Relaxed surfaces of Ba4LaS5 (I4/m)

Miller indices refer to the conventional cell with roughly a = 10.0 Å, c = 6.3 Å. A slab's termination, or an adsorbate's site, needn't be the most stable one. Unless it was free, the lattice is the bulk crystal's, which may come from another functional.

A (001) slab with H added as an adsorbate (12 Ba, 1 H, 3 La and 15 S atoms), relaxed in RPBE with the first 20 atoms held:
31
Lattice="10.0706 0 0 0 10.0706 0 0 0 22.1725" pbc="T T F"
S 4.091 2.214 6.618
S 7.857 4.091 6.618
S 2.214 5.979 6.618
S 5.979 7.857 6.618
Ba 7.03 1.026 6.703
Ba 1.026 3.04 6.703
Ba 9.045 7.03 6.703
Ba 3.04 9.045 6.703
S 0 0 6.848
La 5.035 5.035 6.947
La 0 0 9.836
S 7.209 0.961 9.836
Ba 4.049 2 9.836
S 0.961 2.862 9.836
Ba 8.071 4.049 9.836
S 5.035 5.035 9.836
Ba 2 6.022 9.836
S 9.11 7.209 9.836
Ba 6.022 8.071 9.836
S 2.862 9.11 9.836
S 0.117 0.08 12.671
La 5.033 4.976 12.754
S 5.825 7.743 12.896
S 4.09 2.174 13.046
Ba 1.006 3.077 13.001
S 2.239 5.956 13.045
Ba 3.016 9.033 12.998
S 7.842 4.112 13.071
Ba 7.121 0.883 13.266
Ba 8.89 7.244 13.331
H 8.044 9.137 14.827

A (001) slab with H added as an adsorbate (12 Ba, 1 H, 3 La and 15 S atoms), relaxed in RPBE with the first 20 atoms held:
31
Lattice="10.0706 0 0 0 10.0706 0 0 0 22.1725" pbc="T T F"
S 4.091 2.214 6.618
S 7.857 4.091 6.618
S 2.214 5.979 6.618
S 5.979 7.857 6.618
Ba 7.03 1.026 6.703
Ba 1.026 3.04 6.703
Ba 9.045 7.03 6.703
Ba 3.04 9.045 6.703
S 0 0 6.848
La 5.035 5.035 6.947
La 0 0 9.836
S 7.209 0.961 9.836
Ba 4.049 2 9.836
S 0.961 2.862 9.836
Ba 8.071 4.049 9.836
S 5.035 5.035 9.836
Ba 2 6.022 9.836
S 9.11 7.209 9.836
Ba 6.022 8.071 9.836
S 2.862 9.11 9.836
S 0.001 0 12.802
Ba 7.034 1.026 13.021
S 4.074 2.149 13.003
Ba 1.028 3.039 13.022
S 7.917 4.076 13.006
S 2.149 5.994 13.002
Ba 9.047 7.034 13.019
S 5.994 7.917 13.005
Ba 3.038 9.044 13.02
La 5.038 5.037 13.221
H 5.006 5.029 15.368

A (001) slab with OH added as an adsorbate (12 Ba, 1 H, 3 La, 1 O and 15 S atoms), relaxed in RPBE with the first 20 atoms held:
32
Lattice="10.0706 0 0 0 10.0706 0 0 0 22.1725" pbc="T T F"
S 4.091 2.214 6.618
S 7.857 4.091 6.618
S 2.214 5.979 6.618
S 5.979 7.857 6.618
Ba 7.03 1.026 6.703
Ba 1.026 3.04 6.703
Ba 9.045 7.03 6.703
Ba 3.04 9.045 6.703
S 0 0 6.848
La 5.035 5.035 6.947
La 0 0 9.836
S 7.209 0.961 9.836
Ba 4.049 2 9.836
S 0.961 2.862 9.836
Ba 8.071 4.049 9.836
S 5.035 5.035 9.836
Ba 2 6.022 9.836
S 9.11 7.209 9.836
Ba 6.022 8.071 9.836
S 2.862 9.11 9.836
S -0.001 0 12.809
Ba 7.033 1.021 13
S 4.063 2.117 13.014
Ba 1.02 3.038 13
S 7.954 4.066 13.013
S 2.119 6.007 13.014
Ba 9.051 7.035 13
S 6.005 7.953 13.013
Ba 3.036 9.052 12.999
La 5.036 5.037 13.321
O 5.045 5.015 15.453
H 5.032 5.016 16.418

A (001) slab with OH added as an adsorbate (12 Ba, 1 H, 3 La, 1 O and 15 S atoms), relaxed in RPBE with the first 20 atoms held:
32
Lattice="10.0706 0 0 0 10.0706 0 0 0 22.1725" pbc="T T F"
S 4.091 2.214 6.618
S 7.857 4.091 6.618
S 2.214 5.979 6.618
S 5.979 7.857 6.618
Ba 7.03 1.026 6.703
Ba 1.026 3.04 6.703
Ba 9.045 7.03 6.703
Ba 3.04 9.045 6.703
S 0 0 6.848
La 5.035 5.035 6.947
La 0 0 9.836
S 7.209 0.961 9.836
Ba 4.049 2 9.836
S 0.961 2.862 9.836
Ba 8.071 4.049 9.836
S 5.035 5.035 9.836
Ba 2 6.022 9.836
S 9.11 7.209 9.836
Ba 6.022 8.071 9.836
S 2.862 9.11 9.836
S 0.125 0.09 12.668
La 5.025 4.963 12.751
S 5.795 7.72 12.901
Ba 1.004 3.084 13.003
Ba 3.011 9.035 12.992
S 4.09 2.164 13.057
S 7.845 4.121 13.083
S 2.233 5.955 13.051
Ba 7.141 0.891 13.313
Ba 8.891 7.268 13.369
O 8.014 9.136 14.957
H 7.287 8.777 15.494

A (001) slab (12 Ba, 3 La and 15 S atoms), relaxed in RPBE with the first 20 atoms held:
30
Lattice="10.0706 0 0 0 10.0706 0 0 0 22.1725" pbc="T T F"
S 4.091 2.214 6.618
S 7.857 4.091 6.618
S 2.214 5.979 6.618
S 5.979 7.857 6.618
Ba 7.03 1.026 6.703
Ba 1.026 3.04 6.703
Ba 9.045 7.03 6.703
Ba 3.04 9.045 6.703
S 0 0 6.848
La 5.035 5.035 6.947
La 0 0 9.836
S 7.209 0.961 9.836
Ba 4.049 2 9.836
S 0.961 2.862 9.836
Ba 8.071 4.049 9.836
S 5.035 5.035 9.836
Ba 2 6.022 9.836
S 9.11 7.209 9.836
Ba 6.022 8.071 9.836
S 2.862 9.11 9.836
La 5.036 5.037 12.724
S -0.001 0 12.819
Ba 7.028 1.027 12.969
S 4.09 2.214 13.048
Ba 1.026 3.043 12.969
S 7.857 4.092 13.048
S 2.216 5.98 13.048
Ba 9.045 7.029 12.969
S 5.978 7.856 13.047
Ba 3.041 9.046 12.968

A (310) slab (16 Ba, 4 La and 20 S atoms), relaxed in r2SCAN+rVV10:
40
Lattice="6.2683 0 0 3.1342 15.6551 0 0 0 25.5614" pbc="T T F"
S 6.268 0.244 8.021
S 3.134 9.399 8.02
Ba 3.134 0.034 8.082
S 3.134 3.136 8.122
S 6.268 6.032 8.087
Ba 6.268 9.357 8.081
Ba 3.134 12.554 8.097
Ba 3.134 6.237 8.203
La 6.268 3.139 8.339
S 6.268 12.516 8.272
S 6.268 3.14 11.114
Ba 3.134 9.402 11.207
S 6.268 9.566 11.158
S 3.134 12.527 11.151
La 6.268 12.535 11.2
S 6.268 15.484 11.15
Ba 3.134 15.633 11.223
Ba 3.134 3.093 11.266
Ba 6.268 6.311 11.268
S 3.134 6.254 11.384
S 6.268 12.532 14.178
Ba 3.134 0.038 14.296
Ba 6.268 3.153 14.338
Ba 3.134 12.475 14.293
S 3.134 3.302 14.411
La 3.134 6.251 14.361
S 6.268 6.259 14.41
S 3.134 9.22 14.404
Ba 6.268 9.384 14.354
S 3.134 15.646 14.447
La 3.134 15.647 17.222
S 3.134 6.27 17.29
Ba 6.268 12.549 17.358
S 6.268 15.65 17.439
S 6.268 2.887 17.54
Ba 3.134 3.097 17.479
Ba 6.268 6.232 17.464
Ba 3.134 9.429 17.481
S 6.268 9.387 17.541
S 3.134 12.755 17.474

A (001) slab (16 Ba, 4 La and 20 S atoms), relaxed in r2SCAN+rVV10:
40
Lattice="9.9011 0 0 0 9.9011 0 0 0 25.2025" pbc="T T F"
S 7.126 0.94 7.887
Ba 3.979 1.96 7.927
S 0.94 2.775 7.887
Ba 7.941 3.979 7.927
Ba 1.96 5.922 7.927
S 8.961 7.126 7.887
Ba 5.922 7.941 7.927
S 2.775 8.961 7.887
S 4.951 4.951 8.095
La 0 0 8.216
S 4 2.133 10.987
S 7.769 4 10.987
La 4.951 4.951 11.035
S 2.133 5.901 10.987
S 5.901 7.769 10.987
S 0 0 11.084
Ba 6.909 0.963 11.06
Ba 0.963 2.992 11.06
Ba 8.938 6.909 11.06
Ba 2.992 8.938 11.06
Ba 3.987 1.958 14.142
Ba 7.943 3.987 14.142
S 4.951 4.951 14.118
Ba 1.958 5.914 14.142
Ba 5.914 7.943 14.142
La 0 0 14.168
S 7.083 0.95 14.216
S 0.95 2.818 14.216
S 8.951 7.083 14.216
S 2.818 8.951 14.216
La 4.951 4.951 16.986
S 0 0 17.107
Ba 6.911 0.972 17.276
S 4.01 2.176 17.316
Ba 0.972 2.99 17.276
S 7.725 4.01 17.316
S 2.176 5.891 17.316
Ba 8.929 6.911 17.276
S 5.891 7.725 17.316
Ba 2.99 8.929 17.276

A (110) slab (8 Ba, 2 La and 10 S atoms), relaxed in r2SCAN+rVV10:
20
Lattice="6.2683 0 0 3.1342 7.0012 0 0 0 28.3614" pbc="T T F"
Ba 6.268 1.597 8.032
S 3.134 1.347 8.107
Ba 3.134 4.155 9.38
S 6.268 4.308 9.368
S 6.268 0.019 10.603
La 6.268 6.98 10.638
S 3.134 2.641 12.018
Ba 6.268 2.762 12.162
S 6.268 5.691 13.306
Ba 3.134 5.591 13.455
Ba 3.134 1.41 14.907
S 6.268 1.31 15.056
Ba 6.268 4.239 16.199
S 3.134 4.36 16.343
La 6.268 0.021 17.723
S 6.268 6.982 17.758
S 6.268 2.693 18.994
Ba 3.134 2.847 18.982
Ba 6.268 5.404 20.329
S 3.134 5.654 20.254

A (112) slab (16 Ba, 4 La and 20 S atoms), relaxed in r2SCAN+rVV10:
40
Lattice="7.6707 0 0 0 14.0023 0 0 0 27.8312" pbc="T T F"
Ba 4.204 1.19 7.946
S 5.506 12.67 8.608
S 6.581 2.387 9.117
Ba 6.536 9.821 9.106
S 7.581 7.072 9.888
La 7.648 13.92 9.98
Ba 1.16 4.286 10.156
S 1.226 11.285 10.201
S 2.516 1.353 10.51
Ba 2.486 8.383 10.863
Ba 3.859 12.535 11.321
S 3.857 5.681 11.434
S 5.193 9.662 11.847
Ba 5.071 2.849 11.858
La 6.327 6.979 12.449
S 6.391 0.013 12.548
S 7.584 4.331 12.986
Ba 0.024 11.199 13.136
Ba 1.319 1.448 13.599
S 1.122 8.306 13.595
Ba 2.51 5.553 14.232
S 2.707 12.698 14.236
Ba 3.805 9.805 14.695
S 3.915 2.671 14.845
S 5.109 6.988 15.283
La 5.173 0.022 15.382
Ba 6.429 4.152 15.973
S 6.307 11.342 15.984
S 7.642 1.321 16.397
Ba 7.64 8.469 16.51
Ba 1.343 12.621 16.968
S 1.313 5.648 17.321
S 2.603 9.719 17.63
Ba 2.669 2.715 17.675
La 3.852 7.084 17.851
S 3.918 13.931 17.943
S 4.918 4.614 18.714
Ba 4.964 11.182 18.725
S 5.994 8.334 19.223
Ba 7.296 5.811 19.885

A (130) slab (16 Ba, 4 La and 20 S atoms), relaxed in r2SCAN+rVV10 with the first 17 atoms held:
40
Lattice="6.2683 0 0 3.1342 15.6551 0 0 0 29.5631" pbc="T T F"
Ba 6.268 4.978 12.27
S 3.134 9.393 12.878
La 6.268 9.393 12.878
Ba 6.268 13.809 13.485
S 3.134 13.881 13.655
S 6.268 2.353 14.235
Ba 3.134 2.524 14.162
Ba 3.134 6.869 14.724
S 6.268 7.04 14.651
S 6.268 11.167 15.231
Ba 3.134 11.24 15.401
La 0 0 16.009
S 3.134 0 16.009
Ba 6.268 4.415 16.616
S 3.134 4.488 16.786
Ba 6.268 8.786 17.293
S 3.134 8.615 17.366
S 3.134 5.349 8.085
Ba 6.268 5.603 8.084
S 6.268 3.118 9.73
La 3.134 3.216 9.955
Ba 3.134 7.471 10.397
S 6.268 7.555 10.455
S 6.268 11.674 11.194
Ba 3.134 11.928 11.24
S 3.134 0.791 11.475
Ba 6.268 0.714 11.676
S 3.134 4.951 12.146
Ba 6.268 13.065 17.726
S 3.134 13.294 17.771
S 6.268 1.797 18.392
Ba 3.134 1.928 18.439
La 3.134 6.26 19.21
S 6.268 6.25 19.27
Ba 3.134 10.714 19.668
S 6.268 10.724 19.826
Ba 6.268 3.62 20.801
S 3.134 3.888 20.837
S 3.134 8.131 21.39
Ba 6.268 8.286 21.549

A (100) slab (12 Ba, 3 La and 15 S atoms), relaxed in r2SCAN+rVV10 with the first 10 atoms held:
30
Lattice="6.2683 0 0 0 9.9011 0 0 0 29.6328" pbc="T T F"
S 0 2.793 12.866
Ba 3.134 2.978 12.851
La 0 0 13.804
S 3.134 0 13.804
S 0 7.108 14.743
Ba 3.134 6.923 14.758
Ba 0 3.997 15.777
S 3.134 4.012 15.962
S 0 0.939 16.598
Ba 3.134 0.954 16.782
S 3.134 7.533 7.928
Ba 0 7.771 7.99
S 0 4.955 8.88
La 3.134 4.991 9.106
S 3.134 2.195 9.743
Ba 0 2.054 9.904
Ba 3.134 9.014 10.767
S 0 8.965 10.884
S 3.134 5.935 11.716
Ba 0 5.933 11.88
Ba 0 7.9 17.743
S 3.134 7.756 17.858
La 3.134 4.915 18.81
S 0 4.929 18.852
Ba 0 1.898 19.577
S 3.134 2.12 19.694
Ba 3.134 8.972 20.693
S 0 8.932 20.808
S 3.134 5.969 21.472
Ba 0 6.075 21.666

A (150) slab (24 Ba, 6 La and 30 S atoms), relaxed in r2SCAN+rVV10 with the first 28 atoms held:
60
Lattice="6.2683 0 0 3.1342 25.243 0 0 0 29.7612" pbc="T T F"
Ba 6.268 1.15 12.152
S 3.134 19.418 12.575
La 6.268 19.418 12.575
S 6.268 12.264 13.048
Ba 3.134 12.442 12.997
S 3.134 5.352 13.188
Ba 6.268 5.403 13.366
Ba 6.268 23.724 13.725
S 3.134 23.775 13.903
S 6.268 16.863 14.043
Ba 3.134 16.685 14.094
S 3.134 9.709 14.517
La 6.268 9.709 14.517
Ba 3.134 2.733 14.939
S 6.268 2.555 14.99
S 6.268 20.886 15.13
Ba 3.134 20.937 15.308
Ba 6.268 14.015 15.667
S 3.134 14.066 15.845
Ba 3.134 6.976 16.036
S 6.268 7.154 15.985
La 0 0 16.458
S 3.134 0 16.458
S 3.134 18.089 16.932
Ba 6.268 18.267 16.881
S 6.268 11.177 17.072
Ba 3.134 11.228 17.25
Ba 6.268 4.306 17.609
Ba 6.268 2.175 7.986
S 3.134 2.31 8.159
S 3.134 6.44 9.246
Ba 6.268 6.706 9.31
S 3.134 24.782 9.387
Ba 6.268 24.76 9.526
Ba 3.134 17.764 9.996
S 6.268 17.868 10.15
S 6.268 3.907 10.505
La 3.134 3.88 10.56
S 6.268 21.982 11.118
Ba 3.134 22.218 11.192
S 3.134 15.079 11.326
Ba 6.268 15.083 11.491
Ba 3.134 8.085 11.867
S 6.268 8.22 11.923
S 3.134 1.288 12.06
S 3.134 4.317 17.73
Ba 6.268 22.548 17.777
S 3.134 22.763 17.845
La 3.134 15.503 18.205
S 6.268 15.584 18.408
Ba 6.268 8.475 18.729
S 3.134 8.375 18.915
S 6.268 1.524 19.092
Ba 3.134 1.603 19.158
Ba 6.268 12.929 19.734
S 3.134 13.197 19.793
La 3.134 5.773 20.118
S 6.268 5.842 20.355
Ba 6.268 3.174 21.684
S 3.134 3.428 21.71

A (120) slab (20 Ba, 5 La and 25 S atoms), relaxed in r2SCAN+rVV10 with the first 30 atoms held:
50
Lattice="6.2683 0 0 0 22.1396 0 0 0 29.0777" pbc="T T F"
S 3.134 0.135 12.226
S 3.134 4.303 12.216
Ba 0 13.313 12.328
Ba 0 22.117 12.322
Ba 0 4.399 12.374
La 0 8.856 12.351
S 3.134 8.856 12.351
Ba 0 17.735 12.38
S 3.134 13.409 12.486
S 3.134 17.576 12.476
S 0 6.777 14.44
S 0 10.945 14.43
Ba 3.134 6.619 14.536
Ba 3.134 19.955 14.542
Ba 3.134 2.237 14.594
Ba 3.134 11.041 14.588
S 0 15.498 14.565
La 3.134 15.498 14.565
S 0 2.079 14.69
S 0 20.051 14.7
S 3.134 17.586 16.644
Ba 0 13.261 16.75
S 3.134 13.419 16.654
La 0 0 16.779
S 3.134 0 16.779
Ba 0 4.457 16.756
Ba 0 8.879 16.808
Ba 0 17.683 16.802
S 3.134 4.553 16.914
S 3.134 8.721 16.904
Ba 0 22.013 8.037
S 3.134 4.325 8.119
Ba 0 4.583 8.121
S 3.134 0.055 8.167
S 0 2.204 10.012
La 3.134 2.203 10.068
S 0 19.824 10.072
Ba 3.134 6.59 10.214
S 0 6.739 10.239
Ba 3.134 19.892 10.239
S 0 10.959 10.354
Ba 3.134 11.181 10.402
Ba 3.134 19.806 18.731
La 3.134 6.574 18.81
S 0 20.046 18.771
S 0 2.148 18.92
Ba 3.134 2.269 18.958
S 0 6.694 19.003
S 3.134 4.701 20.948
Ba 0 4.449 20.969

A (101) slab (12 Ba, 3 La and 15 S atoms), relaxed in r2SCAN+rVV10 with the first 13 atoms held:
30
Lattice="7.6707 0 0 1.2806 7.563 0 0 0 31.1784" pbc="T T F"
Ba 1.306 3.686 12.686
S 7.671 6.481 13.196
Ba 5.084 1.713 13.706
S 3.981 4.593 14.35
Ba 2.537 7.376 14.789
S 7.587 2.753 15.342
La 6.39 5.399 15.844
S 3.912 0.482 16.346
Ba 2.572 3.422 16.899
S 1.128 6.205 17.338
Ba 6.416 1.522 17.982
S 5.109 4.317 18.492
Ba 3.803 7.112 19.003
S 1.125 1.227 8.202
Ba 7.801 4.013 8.429
S 6.636 6.737 9.181
Ba 3.793 1.809 9.374
S 2.487 4.845 10.069
La 0.05 0.027 10.397
S 6.44 2.706 10.979
Ba 5.121 5.577 11.533
S 2.469 0.834 12.044
S 1.36 2.403 19.667
Ba 7.687 5.222 20.13
S 5.081 0.545 20.755
La 3.883 3.321 20.97
S 2.661 5.903 21.658
Ba 7.68 1.4 22.242
S 6.085 4.014 22.537
Ba 5.055 6.733 23.217

A (101) slab (24 Ba, 6 La and 30 S atoms), relaxed in r2SCAN+rVV10:
60
Lattice="7.6707 0 0 -2.5612 15.126 0 0 0 31.6886" pbc="T T F"
S -1.165 14.235 8.204
Ba 3.979 0.57 8.419
Ba 2.724 8.145 8.488
S 6.483 2.193 9.18
S 5.218 9.608 9.161
Ba -0.144 11.701 9.39
Ba 1.146 4.098 9.453
S 2.631 13.498 10.046
S 3.945 5.951 10.056
La -2.531 15.088 10.392
La 6.284 7.591 10.738
S 2.45 1.706 10.945
S 1.163 9.205 10.937
Ba 3.781 11.029 11.541
Ba 5.066 3.452 11.578
S -0.05 5.261 12.027
S -1.342 12.842 12.019
Ba 2.55 6.89 12.704
Ba 1.286 14.47 12.674
S 5.107 8.658 13.229
S 6.342 1.116 13.287
Ba 1.257 2.817 13.703
Ba -0.006 10.392 13.695
S 3.9 4.411 14.349
S 2.631 11.978 14.33
Ba 6.419 6.279 14.804
Ba 5.131 13.857 14.778
S 2.686 0.529 15.348
S 1.403 8.113 15.343
La 5.107 2.166 15.846
La 3.831 9.725 15.843
S -0.136 3.778 16.346
S -1.418 11.362 16.341
Ba 2.519 5.612 16.884
Ba 1.246 13.16 16.911
S 5.038 7.48 17.34
S 3.746 15.039 17.358
Ba 1.274 1.499 17.993
Ba 0.011 9.074 17.986
S 2.597 10.775 18.402
S 3.832 3.233 18.459
Ba 6.388 5.001 18.984
Ba 5.091 12.547 19.015
S 1.317 6.63 19.661
S 0.049 14.175 19.67
Ba 5.157 0.862 20.147
Ba 3.872 8.439 20.111
S -1.182 10.185 20.743
S 0.105 2.686 20.752
La 2.654 4.3 20.95
La 1.238 11.929 21.297
S 4.994 5.94 21.633
S 3.746 13.519 21.643
Ba 0.122 7.793 22.236
Ba 1.412 0.19 22.299
S 3.721 2.283 22.527
S 2.456 9.698 22.509
Ba 6.214 3.746 23.201
Ba 4.96 11.321 23.27
S -0.128 12.782 23.485
